Relaxed structures from a DFT study of the Si vacancy at the Si core of the basal 30° Shockley partial in SiC (P63mc)

They can include metastable forms and reference structures, such as a clean host or a free molecule. Learned potentials proposed many of the starting structures, and made any amorphous part.

The defect in the dipole's cell (C448Si447, charge +2), relaxed in r2SCAN:
895
Lattice="19.1785 -20.1684 -0.681 18.2296 20.1684 0.7312 0 0 12.3107" pbc="T T T"
C 20.724 -0.31 0.038
Si 17.148 0.312 0.045
C 15.399 -0.33 0.096
Si 11.868 0.264 0.051
C 17.269 -17.957 0.176
Si 20.836 -17.332 0.186
C 20.887 -15.442 0.242
Si 19.106 -4.728 0.237
C 19.059 -2.832 0.17
C 24.451 -2.79 0.207
Si 15.493 -2.219 0.2
Si 20.822 -2.2 0.152
Si 26.233 -2.16 0.244
C 15.553 -15.434 0.274
Si 19.116 -14.807 0.251
C 19.141 -12.913 0.286
C 24.502 -12.927 0.312
Si 15.588 -12.285 0.321
Si 20.927 -12.289 0.288
C 15.592 -10.404 0.324
C 20.933 -10.397 0.303
Si 17.37 -9.77 0.302
Si 22.714 -9.764 0.325
C 17.363 -7.878 0.287
C 22.707 -7.859 0.322
Si 15.582 -7.26 0.301
Si 20.919 -7.244 0.289
C 15.563 -5.376 0.276
C 20.9 -5.35 0.252
Si 13.782 -4.756 0.315
Si 24.477 -4.698 0.288
C 13.744 -2.863 0.28
Si 10.249 -2.319 0.339
C 13.806 -12.904 0.361
C 10.257 -10.396 0.429
C 26.288 -10.404 0.384
Si 12.036 -9.774 0.376
Si 28.071 -9.773 0.448
C 12.033 -7.895 0.358
Si 10.252 -7.285 0.419
Si 26.285 -7.22 0.393
C 10.249 -5.415 0.423
C 26.282 -5.302 0.364
C 28.067 -7.856 0.471
Si 8.478 -4.785 0.496
Si 29.89 -4.705 0.529
C 8.486 -2.908 0.535
C 31.667 -5.346 0.583
C 29.924 -2.794 0.575
Si 4.997 -2.222 0.646
Si 8.666 0.247 0.591
C 3.217 -2.845 0.659
Si 31.745 -2.196 0.663
C 5.071 -0.328 0.744
C 31.87 -0.296 0.787
Si 3.324 0.312 0.77
Si 35.419 0.322 0.818
Si 30.151 0.384 0.855
C 3.424 2.202 0.867
Si 7.05 2.786 0.935
Si 33.747 2.85 0.943
C 8.847 2.114 0.989
C 30.221 2.255 0.994
C 7.09 4.684 0.993
Si 5.304 5.337 0.96
Si 7.112 7.857 1.039
Si 10.698 5.295 1.122
Si 32.025 5.381 1.061
C 10.69 7.211 1.123
Si 28.5 2.919 1.151
C 28.481 4.789 1.166
C 26.709 7.287 1.24
Si 12.472 7.851 1.205
Si 28.486 7.904 1.176
C 12.464 9.754 1.213
Si 24.925 10.4 1.231
C 24.928 12.278 1.225
Si 12.471 12.921 1.24
C 24.992 2.262 1.34
C 12.498 4.683 1.261
C 23.181 4.753 1.337
Si 16.075 5.35 1.333
Si 26.707 5.413 1.256
C 16.052 7.247 1.286
C 21.384 7.265 1.317
Si 17.826 7.878 1.308
Si 23.151 7.898 1.292
C 17.817 9.766 1.293
C 23.149 9.774 1.27
Si 14.247 10.389 1.259
Si 19.595 10.401 1.294
C 14.251 12.293 1.276
C 19.601 12.293 1.298
Si 17.826 12.915 1.304
Si 23.157 12.909 1.27
C 17.849 14.806 1.332
C 23.172 14.791 1.299
Si 16.079 15.437 1.327
Si 21.409 15.431 1.333
C 14.342 2.189 1.43
C 19.709 2.216 1.446
Si 12.524 2.785 1.358
Si 17.916 2.838 1.44
Si 23.212 2.872 1.395
C 17.866 4.726 1.367
Si 21.398 5.377 1.355
C 16.125 17.335 1.383
Si 17.92 17.963 1.404
Si 25.137 0.393 1.527
C 17.996 19.859 1.481
C 18.067 -0.321 1.59
C 23.39 -0.287 1.566
Si 14.453 0.298 1.608
Si 19.811 0.322 1.557
C 19.929 -17.959 1.709
Si 18.17 -17.327 1.725
C 16.398 -2.846 1.739
C 21.742 -2.816 1.71
Si 18.152 -2.21 1.697
Si 23.512 -2.176 1.713
C 12.665 -0.352 1.699
C 18.215 -15.439 1.784
Si 16.451 -14.802 1.814
Si 21.794 -14.815 1.791
C 16.471 -12.912 1.849
C 21.819 -12.916 1.825
Si 18.254 -12.288 1.83
Si 23.607 -12.295 1.848
C 18.26 -10.401 1.839
Si 20.04 -9.767 1.839
C 14.694 -7.882 1.849
C 20.032 -7.87 1.828
Si 18.248 -7.252 1.82
C 18.228 -5.364 1.787
C 23.586 -5.33 1.828
Si 16.442 -4.739 1.798
Si 21.784 -4.716 1.785
C 27.194 -2.729 1.839
Si 12.829 -2.235 1.811
Si 12.924 -12.275 1.911
C 12.926 -10.401 1.906
C 23.61 -10.396 1.869
Si 14.703 -9.771 1.866
Si 25.394 -9.764 1.914
C 25.388 -7.848 1.921
Si 12.913 -7.266 1.885
Si 23.598 -7.233 1.865
C 12.895 -5.381 1.87
Si 11.113 -4.758 1.945
Si 27.188 -4.669 1.912
Si 9.364 -9.775 1.977
C 9.362 -7.902 1.963
Si 7.588 -7.276 2.023
Si 28.966 -7.231 2.027
C 7.597 -5.402 2.045
C 28.972 -5.317 2.039
C 11.068 -2.833 1.952
Si 5.837 -4.75 2.103
Si 32.578 -4.722 2.144
Si 7.665 -2.26 2.116
Si 29.012 -2.149 2.104
C 5.874 -2.857 2.16
C 32.62 -2.82 2.202
Si 2.346 -2.209 2.208
Si 34.427 -2.202 2.246
C 7.825 -0.368 2.194
C 2.415 -0.314 2.285
C 29.298 -0.292 2.333
C 34.506 -0.305 2.341
Si 0.665 0.319 2.304
Si 6.025 0.286 2.274
Si 32.753 0.334 2.369
C 6.124 2.174 2.441
Si 4.344 2.819 2.424
C 32.844 2.221 2.475
Si 31.106 2.873 2.548
C 4.394 4.713 2.483
Si 9.781 2.725 2.62
C 9.791 4.645 2.625
C 31.126 4.751 2.605
Si 8.001 5.307 2.557
C 8.008 7.221 2.583
C 27.602 2.441 2.704
Si 29.371 5.41 2.691
C 29.374 7.283 2.703
Si 9.793 7.846 2.651
C 9.787 9.755 2.677
Si 11.569 10.39 2.742
C 25.826 4.78 2.815
Si 13.395 5.328 2.802
C 13.375 7.231 2.76
C 24.044 7.278 2.83
Si 15.153 7.866 2.812
Si 25.816 7.904 2.784
C 15.143 9.761 2.805
C 20.485 9.771 2.832
C 25.815 9.773 2.762
Si 16.924 10.395 2.829
Si 22.26 10.404 2.813
C 11.568 12.302 2.765
C 16.929 12.293 2.839
C 22.266 12.29 2.812
Si 15.151 12.915 2.824
Si 20.494 12.916 2.838
C 11.608 2.135 2.9
Si 25.827 2.897 2.855
C 15.192 4.713 2.873
C 20.527 4.737 2.906
Si 18.742 5.363 2.899
Si 24.045 5.397 2.86
C 18.721 7.256 2.855
Si 20.491 7.888 2.852
C 15.173 14.811 2.851
C 20.514 14.802 2.866
Si 18.747 15.436 2.88
C 18.79 17.33 2.934
C 17.04 2.206 2.987
C 22.359 2.231 2.956
Si 15.238 2.824 2.958
Si 20.572 2.85 2.971
C 15.408 -0.335 3.14
C 20.715 -0.311 3.117
C 25.908 -0.283 3.101
Si 17.152 0.311 3.102
Si 22.458 0.339 3.08
C 19.056 -2.833 3.25
Si 20.818 -2.2 3.229
C 17.268 -17.956 3.253
Si 20.838 -17.333 3.261
C 20.888 -15.442 3.319
Si 19.117 -14.807 3.328
C 20.899 -5.351 3.329
Si 19.105 -4.729 3.315
C 13.745 -2.868 3.337
C 24.451 -2.78 3.285
Si 15.493 -2.223 3.265
Si 26.253 -2.121 3.321
Si 11.793 0.254 3.3
C 15.552 -15.433 3.351
C 13.806 -12.903 3.438
C 19.141 -12.913 3.363
C 24.5 -12.924 3.389
Si 15.588 -12.285 3.396
Si 20.927 -12.289 3.365
C 15.592 -10.403 3.398
C 20.933 -10.397 3.38
Si 17.37 -9.771 3.379
Si 22.714 -9.765 3.402
C 12.033 -7.895 3.435
C 17.363 -7.879 3.363
C 22.707 -7.861 3.399
Si 15.583 -7.261 3.378
Si 20.918 -7.245 3.366
C 15.564 -5.376 3.35
C 26.282 -5.302 3.442
Si 13.783 -4.758 3.387
Si 24.481 -4.694 3.366
C 10.256 -10.395 3.506
C 26.288 -10.404 3.461
Si 12.037 -9.774 3.452
Si 28.071 -9.773 3.526
C 28.067 -7.855 3.549
Si 10.253 -7.287 3.487
Si 26.285 -7.22 3.47
C 10.248 -5.418 3.493
Si 8.476 -4.791 3.585
Si 29.888 -4.699 3.606
C 8.474 -2.918 3.645
Si 10.229 -2.317 3.599
C 31.665 -5.343 3.66
C 3.217 -2.844 3.73
C 29.916 -2.785 3.657
Si 4.999 -2.222 3.715
Si 31.734 -2.184 3.742
C 5.08 -0.327 3.788
Si 3.328 0.312 3.826
Si 8.594 0.261 3.84
C 31.814 -0.285 3.882
Si 35.417 0.323 3.894
Si 30.048 0.383 3.923
C 3.426 2.201 3.941
Si 7.036 2.801 4.02
Si 33.746 2.85 4.02
Si 5.3 5.342 4.039
C 8.812 2.137 4.085
C 30.203 2.249 4.089
C 7.082 4.694 4.073
Si 32.024 5.381 4.138
Si 7.112 7.857 4.116
C 10.219 -0.507 4.162
Si 28.487 2.924 4.231
C 28.479 4.797 4.247
Si 10.7 5.295 4.196
C 10.691 7.211 4.199
C 12.504 4.688 4.332
Si 26.706 5.416 4.33
C 26.708 7.29 4.317
Si 12.473 7.851 4.283
Si 28.485 7.906 4.252
C 12.464 9.754 4.291
C 23.149 9.775 4.347
Si 14.247 10.39 4.337
Si 24.925 10.401 4.308
C 24.928 12.28 4.301
Si 12.47 12.922 4.317
Si 23.157 12.91 4.345
C 24.984 2.266 4.432
Si 12.537 2.795 4.429
C 17.865 4.725 4.446
C 23.178 4.756 4.417
Si 16.074 5.349 4.411
Si 21.397 5.379 4.433
C 16.052 7.246 4.364
C 21.383 7.266 4.394
Si 17.825 7.878 4.386
Si 23.151 7.899 4.369
C 17.816 9.766 4.371
Si 19.594 10.401 4.372
C 14.25 12.294 4.354
C 19.601 12.293 4.376
Si 17.826 12.915 4.382
C 17.849 14.806 4.409
C 23.173 14.791 4.372
Si 16.079 15.438 4.404
Si 21.409 15.431 4.408
C 14.359 2.191 4.502
C 19.706 2.215 4.525
Si 17.912 2.836 4.518
Si 23.206 2.876 4.476
C 16.125 17.335 4.459
Si 17.92 17.963 4.481
Si 19.8 0.321 4.636
Si 25.068 0.388 4.589
C 17.994 19.859 4.56
C 18.048 -0.32 4.67
C 23.346 -0.292 4.654
Si 14.539 0.297 4.671
C 19.932 -17.96 4.786
Si 18.171 -17.328 4.801
C 16.386 -2.843 4.818
C 21.736 -2.821 4.788
Si 18.145 -2.21 4.775
Si 23.502 -2.181 4.789
C 12.85 -0.367 4.756
C 18.216 -15.439 4.861
Si 16.451 -14.801 4.891
Si 21.791 -14.811 4.869
C 16.471 -12.911 4.927
C 21.817 -12.913 4.903
Si 18.254 -12.288 4.908
Si 23.607 -12.296 4.927
C 18.26 -10.4 4.916
C 23.61 -10.396 4.947
Si 14.708 -9.775 4.944
Si 20.039 -9.768 4.916
C 14.706 -7.894 4.926
C 20.031 -7.87 4.906
Si 18.246 -7.252 4.897
Si 23.598 -7.234 4.941
C 12.928 -5.42 4.947
C 18.224 -5.363 4.864
C 23.584 -5.332 4.903
Si 16.436 -4.738 4.876
Si 21.782 -4.719 4.862
C 27.195 -2.732 4.921
Si 12.875 -2.261 4.885
Si 12.926 -12.271 4.988
C 12.928 -10.398 4.983
Si 25.394 -9.765 4.991
C 9.365 -7.893 5.042
C 25.388 -7.849 4.999
Si 12.93 -7.286 4.962
Si 11.154 -4.838 5.02
Si 27.186 -4.67 4.988
C 11.168 -3.009 5.022
Si 9.365 -9.77 5.054
Si 7.587 -7.277 5.102
Si 28.966 -7.231 5.104
C 7.589 -5.407 5.125
C 28.972 -5.317 5.117
Si 5.828 -4.756 5.182
Si 32.58 -4.723 5.219
C 5.842 -2.871 5.239
Si 7.601 -2.252 5.198
Si 29.017 -2.163 5.195
C 32.624 -2.821 5.274
Si 2.353 -2.209 5.285
Si 34.428 -2.202 5.321
C 7.614 -0.359 5.294
C 2.434 -0.314 5.361
C 34.507 -0.305 5.412
Si 0.673 0.318 5.379
Si 5.928 0.302 5.364
Si 32.756 0.336 5.431
C 29.149 -0.263 5.455
C 6.1 2.188 5.521
Si 4.334 2.831 5.504
C 32.845 2.222 5.551
Si 31.107 2.874 5.62
C 4.388 4.72 5.561
Si 8.003 5.308 5.634
Si 9.8 2.739 5.687
C 9.797 4.652 5.702
C 31.127 4.753 5.682
C 8.008 7.221 5.661
Si 9.793 7.846 5.729
C 27.587 2.356 5.791
Si 29.376 5.421 5.765
C 13.374 7.229 5.839
C 29.376 7.291 5.779
C 9.787 9.755 5.754
C 25.816 9.777 5.839
Si 11.569 10.39 5.819
C 11.568 12.302 5.842
C 10.245 -0.516 5.901
Si 25.823 2.94 5.93
C 25.822 4.796 5.894
Si 13.392 5.325 5.883
Si 24.045 5.406 5.937
C 18.721 7.256 5.932
C 24.042 7.284 5.907
Si 15.152 7.865 5.89
Si 20.491 7.888 5.93
Si 25.815 7.908 5.861
C 15.142 9.76 5.883
C 20.485 9.772 5.91
Si 16.924 10.395 5.906
Si 22.26 10.405 5.89
C 16.929 12.292 5.916
C 22.267 12.292 5.889
Si 15.151 12.915 5.902
Si 20.494 12.916 5.915
C 15.174 14.81 5.928
C 20.516 14.803 5.943
Si 27.6 0.547 5.971
C 11.639 2.153 5.959
C 22.355 2.232 6.037
Si 15.235 2.823 6.039
C 15.19 4.713 5.954
C 20.527 4.737 5.984
Si 18.741 5.363 5.976
Si 18.749 15.436 5.957
C 18.794 17.332 6.011
C 17.038 2.206 6.07
Si 20.569 2.852 6.05
C 20.705 -0.313 6.198
C 25.986 -0.277 6.151
Si 11.869 0.264 6.206
Si 17.148 0.312 6.201
Si 22.44 0.341 6.164
C 17.268 -17.957 6.329
Si 20.836 -17.332 6.34
C 19.054 -2.834 6.326
Si 20.815 -2.202 6.307
C 15.4 -0.331 6.252
C 15.553 -15.433 6.428
C 20.887 -15.442 6.397
Si 19.116 -14.807 6.406
C 19.141 -12.912 6.441
Si 20.927 -12.289 6.443
C 17.363 -7.878 6.443
Si 20.918 -7.246 6.444
C 15.564 -5.376 6.432
C 20.898 -5.353 6.406
Si 19.104 -4.73 6.392
Si 24.472 -4.703 6.444
C 13.744 -2.863 6.435
C 24.437 -2.797 6.363
Si 15.493 -2.219 6.356
Si 26.214 -2.162 6.389
C 13.806 -12.902 6.516
C 24.501 -12.927 6.467
Si 15.588 -12.284 6.475
C 15.593 -10.403 6.479
C 20.932 -10.397 6.458
C 26.288 -10.404 6.539
Si 12.037 -9.773 6.531
Si 17.371 -9.77 6.457
Si 22.714 -9.764 6.479
C 12.033 -7.894 6.513
C 22.707 -7.86 6.476
Si 15.583 -7.26 6.456
Si 26.284 -7.221 6.548
C 26.28 -5.302 6.519
Si 13.782 -4.756 6.47
Si 10.25 -2.319 6.494
C 10.257 -10.393 6.584
Si 28.071 -9.773 6.603
C 28.067 -7.856 6.626
Si 10.253 -7.285 6.574
C 10.249 -5.415 6.578
C 31.669 -5.347 6.737
Si 8.478 -4.785 6.651
Si 29.894 -4.706 6.683
C 8.486 -2.908 6.69
C 29.931 -2.797 6.732
Si 8.666 0.247 6.747
C 3.217 -2.845 6.814
Si 4.997 -2.222 6.801
Si 31.751 -2.196 6.818
C 5.071 -0.328 6.899
Si 3.324 0.312 6.924
C 31.863 -0.296 6.956
Si 35.418 0.323 6.968
Si 30.145 0.363 7.009
C 3.424 2.202 7.021
C 8.847 2.114 7.144
Si 7.05 2.786 7.09
Si 33.747 2.85 7.095
C 7.09 4.684 7.149
Si 5.304 5.337 7.116
C 30.206 2.247 7.16
Si 32.025 5.382 7.214
Si 7.112 7.857 7.194
Si 28.496 2.972 7.297
C 28.486 4.816 7.321
Si 10.698 5.295 7.277
C 10.69 7.211 7.278
Si 28.487 7.908 7.33
C 12.498 4.683 7.416
Si 26.707 5.428 7.407
C 16.052 7.247 7.441
C 26.708 7.296 7.394
Si 12.472 7.851 7.361
Si 23.15 7.901 7.447
C 12.464 9.754 7.368
C 17.817 9.766 7.448
C 23.149 9.776 7.425
Si 14.248 10.389 7.414
Si 19.595 10.401 7.449
Si 24.925 10.401 7.386
C 14.251 12.292 7.431
C 24.928 12.279 7.38
Si 12.472 12.92 7.395
Si 23.157 12.909 7.425
C 24.994 2.26 7.502
Si 12.524 2.785 7.513
C 17.866 4.726 7.523
C 23.181 4.756 7.494
Si 16.075 5.35 7.489
Si 21.398 5.378 7.51
C 21.383 7.266 7.472
Si 17.826 7.878 7.463
C 19.602 12.293 7.454
Si 17.826 12.915 7.46
C 17.849 14.806 7.486
C 23.172 14.791 7.454
Si 16.079 15.438 7.481
Si 21.409 15.431 7.488
C 16.125 17.336 7.535
C 14.342 2.189 7.585
C 19.707 2.216 7.604
Si 17.914 2.838 7.596
Si 23.21 2.876 7.553
Si 17.92 17.963 7.558
C 17.995 19.859 7.633
C 18.064 -0.322 7.749
C 23.357 -0.297 7.728
Si 19.806 0.322 7.718
Si 25.067 0.377 7.655
Si 14.453 0.298 7.764
C 19.93 -17.959 7.863
Si 18.171 -17.327 7.879
C 18.216 -15.439 7.938
Si 21.794 -14.815 7.946
C 18.227 -5.364 7.943
Si 21.781 -4.721 7.94
C 16.397 -2.846 7.895
C 21.734 -2.822 7.867
Si 18.151 -2.211 7.854
Si 23.5 -2.189 7.868
C 12.665 -0.352 7.855
Si 16.452 -14.801 7.968
C 16.471 -12.911 8.004
C 21.819 -12.916 7.98
Si 18.255 -12.288 7.985
Si 23.607 -12.296 8.004
C 18.26 -10.4 7.994
C 23.61 -10.396 8.024
Si 14.704 -9.769 8.022
Si 20.04 -9.767 7.994
C 14.695 -7.881 8.004
C 20.032 -7.871 7.984
Si 12.913 -7.265 8.04
Si 18.248 -7.252 7.976
Si 23.597 -7.235 8.02
C 12.895 -5.38 8.025
C 23.583 -5.334 7.983
Si 16.441 -4.739 7.953
C 27.2 -2.729 7.99
Si 12.829 -2.235 7.967
Si 12.926 -12.271 8.066
C 12.927 -10.399 8.061
Si 9.364 -9.774 8.133
Si 25.393 -9.765 8.069
C 9.362 -7.901 8.119
C 25.388 -7.849 8.076
Si 11.113 -4.758 8.101
Si 27.188 -4.673 8.064
C 11.068 -2.833 8.108
Si 7.589 -7.276 8.179
Si 28.966 -7.233 8.182
C 7.597 -5.402 8.201
C 28.974 -5.319 8.194
Si 5.837 -4.75 8.259
Si 32.582 -4.726 8.298
C 5.874 -2.857 8.315
Si 7.664 -2.26 8.271
Si 29.038 -2.181 8.266
C 7.825 -0.368 8.35
C 32.628 -2.824 8.356
Si 2.346 -2.209 8.363
Si 34.433 -2.203 8.4
C 2.415 -0.314 8.439
Si 6.024 0.286 8.429
C 29.231 -0.285 8.529
C 34.517 -0.306 8.495
Si 0.665 0.319 8.457
Si 32.772 0.334 8.516
Si 27.617 0.55 8.648
C 6.124 2.174 8.596
C 32.849 2.221 8.628
Si 4.344 2.819 8.579
C 4.394 4.713 8.638
Si 31.112 2.875 8.695
Si 8.001 5.307 8.713
C 8.008 7.221 8.738
Si 9.78 2.725 8.775
C 9.791 4.645 8.78
C 31.127 4.753 8.759
Si 29.376 5.422 8.846
Si 9.793 7.846 8.806
C 9.787 9.755 8.832
C 27.612 2.359 8.859
C 13.375 7.231 8.916
C 29.375 7.291 8.86
Si 25.815 7.908 8.94
C 25.815 9.776 8.918
Si 11.569 10.389 8.897
C 11.569 12.301 8.92
Si 25.838 2.937 9.003
C 15.192 4.713 9.028
C 25.827 4.794 8.968
Si 13.395 5.328 8.957
Si 24.048 5.405 9.014
C 18.721 7.256 9.01
C 24.043 7.283 8.985
Si 15.153 7.866 8.967
Si 20.491 7.888 9.008
C 15.143 9.76 8.96
C 20.485 9.771 8.988
Si 16.924 10.395 8.984
Si 22.26 10.404 8.968
C 16.93 12.292 8.994
C 22.266 12.29 8.967
Si 15.152 12.914 8.979
Si 20.494 12.916 8.993
C 15.175 14.809 9.006
C 20.514 14.802 9.021
Si 18.748 15.436 9.035
C 11.608 2.135 9.055
C 17.039 2.206 9.144
C 22.361 2.231 9.113
Si 15.238 2.824 9.114
Si 20.572 2.851 9.128
C 20.528 4.737 9.062
Si 18.742 5.363 9.055
C 18.79 17.33 9.088
C 26.066 -0.252 9.229
Si 22.456 0.34 9.244
C 15.407 -0.335 9.297
C 20.716 -0.311 9.279
Si 17.151 0.311 9.26
C 17.271 -17.957 9.407
Si 20.838 -17.333 9.416
C 19.056 -2.833 9.407
C 24.451 -2.79 9.437
Si 15.493 -2.223 9.421
Si 20.818 -2.201 9.387
C 15.554 -15.432 9.505
C 20.888 -15.442 9.474
Si 19.117 -14.808 9.484
C 19.141 -12.913 9.519
C 24.499 -12.924 9.544
Si 20.927 -12.29 9.521
C 20.932 -10.397 9.535
Si 17.371 -9.77 9.534
C 17.363 -7.878 9.519
Si 15.583 -7.26 9.534
Si 20.918 -7.245 9.522
C 15.564 -5.376 9.506
C 20.898 -5.352 9.486
Si 13.783 -4.758 9.543
Si 19.104 -4.729 9.472
Si 24.477 -4.699 9.52
C 13.745 -2.868 9.493
Si 26.233 -2.151 9.467
Si 11.793 0.254 9.455
C 13.807 -12.902 9.593
Si 15.589 -12.284 9.552
C 15.593 -10.403 9.554
C 26.288 -10.404 9.617
Si 12.037 -9.773 9.608
Si 22.714 -9.765 9.558
C 12.033 -7.894 9.59
C 22.707 -7.861 9.555
Si 10.253 -7.286 9.643
Si 26.285 -7.222 9.625
C 10.248 -5.418 9.649
C 26.282 -5.303 9.595
C 10.257 -10.394 9.663
Si 28.071 -9.774 9.681
C 28.067 -7.856 9.704
Si 8.476 -4.791 9.74
C 31.67 -5.349 9.815
Si 29.894 -4.711 9.762
C 8.474 -2.918 9.801
C 29.932 -2.801 9.812
Si 10.229 -2.317 9.754
C 3.217 -2.844 9.885
Si 4.998 -2.222 9.871
Si 31.752 -2.196 9.899
C 5.08 -0.328 9.943
C 31.86 -0.295 10.038
Si 3.327 0.311 9.982
Si 8.594 0.261 9.996
Si 35.425 0.323 10.048
Si 30.139 0.372 10.087
C 3.426 2.201 10.096
C 8.812 2.137 10.24
C 30.216 2.245 10.238
Si 7.036 2.801 10.175
Si 33.751 2.852 10.173
C 7.082 4.694 10.228
Si 5.3 5.342 10.194
C 10.219 -0.507 10.317
Si 32.027 5.383 10.291
Si 7.111 7.857 10.272
Si 28.503 2.943 10.372
C 28.483 4.796 10.401
Si 10.7 5.295 10.352
C 10.691 7.211 10.354
Si 12.473 7.85 10.438
Si 28.486 7.907 10.41
C 12.464 9.754 10.446
C 12.504 4.688 10.487
Si 26.709 5.421 10.486
C 16.052 7.246 10.519
C 21.384 7.266 10.55
C 26.709 7.291 10.472
Si 17.826 7.877 10.541
Si 23.151 7.9 10.525
C 17.817 9.766 10.526
C 23.149 9.776 10.503
Si 14.248 10.388 10.492
Si 19.595 10.4 10.527
Si 24.925 10.401 10.464
C 14.252 12.292 10.509
C 19.602 12.293 10.532
C 24.929 12.28 10.457
Si 12.472 12.919 10.473
Si 17.826 12.915 10.538
Si 23.157 12.91 10.501
C 23.173 14.792 10.527
C 25.003 2.268 10.575
Si 12.537 2.795 10.585
Si 23.215 2.876 10.629
C 17.865 4.725 10.601
C 23.183 4.755 10.57
Si 16.074 5.349 10.567
Si 21.399 5.378 10.588
C 17.85 14.805 10.565
Si 16.08 15.437 10.56
Si 21.409 15.431 10.563
C 16.128 17.334 10.615
Si 17.922 17.963 10.637
Si 25.113 0.393 10.723
C 14.359 2.191 10.658
C 19.706 2.215 10.681
Si 17.913 2.836 10.674
C 17.999 19.859 10.715
C 18.05 -0.32 10.828
C 23.394 -0.292 10.801
Si 14.538 0.297 10.827
Si 19.803 0.322 10.795
C 19.932 -17.961 10.942
C 21.744 -2.818 10.943
Si 18.146 -2.209 10.932
Si 23.513 -2.185 10.945
C 12.849 -0.368 10.912
Si 18.172 -17.328 10.958
C 18.216 -15.44 11.017
Si 16.452 -14.802 11.047
Si 21.791 -14.811 11.025
C 18.224 -5.363 11.021
Si 16.437 -4.737 11.032
Si 21.784 -4.718 11.018
C 16.387 -2.842 10.974
Si 12.874 -2.261 11.041
C 16.471 -12.911 11.082
C 21.817 -12.913 11.058
Si 12.926 -12.274 11.145
Si 18.254 -12.288 11.063
Si 23.607 -12.296 11.082
C 12.927 -10.4 11.139
C 18.26 -10.4 11.072
C 23.61 -10.396 11.103
Si 14.708 -9.776 11.099
Si 20.039 -9.768 11.072
Si 25.394 -9.765 11.147
C 14.705 -7.895 11.082
C 20.031 -7.87 11.062
Si 12.93 -7.286 11.118
Si 18.246 -7.252 11.054
Si 23.598 -7.234 11.097
C 12.928 -5.42 11.103
C 23.586 -5.332 11.06
Si 27.187 -4.675 11.142
C 27.196 -2.735 11.07
Si 9.365 -9.771 11.211
C 9.365 -7.894 11.197
C 25.389 -7.849 11.154
Si 11.154 -4.838 11.175
C 11.168 -3.009 11.177
Si 7.587 -7.277 11.258
Si 28.966 -7.233 11.26
C 7.589 -5.407 11.281
C 28.972 -5.321 11.272
Si 5.828 -4.756 11.337
Si 29.025 -2.185 11.34
Si 32.582 -4.727 11.376
C 5.842 -2.871 11.395
C 32.628 -2.826 11.434
Si 7.601 -2.252 11.353
Si 2.353 -2.209 11.441
C 7.614 -0.359 11.449
Si 34.433 -2.204 11.479
C 2.434 -0.314 11.517
Si 0.674 0.318 11.536
Si 5.928 0.302 11.52
C 29.171 -0.274 11.569
C 34.521 -0.307 11.57
Si 32.78 0.337 11.587
C 6.1 2.188 11.677
C 32.853 2.223 11.704
Si 4.334 2.831 11.659
C 4.388 4.72 11.716
Si 9.799 2.739 11.843
Si 31.119 2.88 11.772
C 31.13 4.755 11.834
Si 8.003 5.308 11.789
C 8.008 7.221 11.816
C 27.601 2.329 11.934
C 9.797 4.652 11.857
Si 29.376 5.413 11.922
C 29.375 7.285 11.937
Si 9.793 7.845 11.884
C 9.787 9.754 11.91
Si 27.628 0.535 11.983
C 25.828 4.789 12.047
Si 13.392 5.325 12.038
C 13.374 7.229 11.995
Si 15.152 7.865 12.045
Si 25.817 7.905 12.018
C 15.142 9.759 12.038
C 25.817 9.776 11.995
Si 11.569 10.389 11.975
Si 22.26 10.404 12.046
C 11.569 12.301 11.998
C 22.267 12.291 12.045
C 10.244 -0.516 12.057
C 11.638 2.153 12.115
Si 25.829 2.933 12.089
C 15.19 4.713 12.109
C 20.529 4.736 12.138
Si 18.743 5.363 12.131
Si 24.048 5.403 12.093
C 18.721 7.256 12.088
C 24.044 7.281 12.062
Si 20.491 7.888 12.085
C 20.485 9.771 12.066
Si 16.924 10.394 12.062
C 16.93 12.292 12.072
Si 15.152 12.914 12.057
Si 20.494 12.916 12.071
C 15.175 14.809 12.084
C 20.516 14.803 12.099
Si 18.749 15.436 12.113
C 17.037 2.206 12.225
C 22.362 2.231 12.186
Si 15.235 2.823 12.194
Si 20.574 2.85 12.203
C 18.794 17.332 12.167
C 26.063 -0.264 12.33
Si 22.47 0.341 12.317
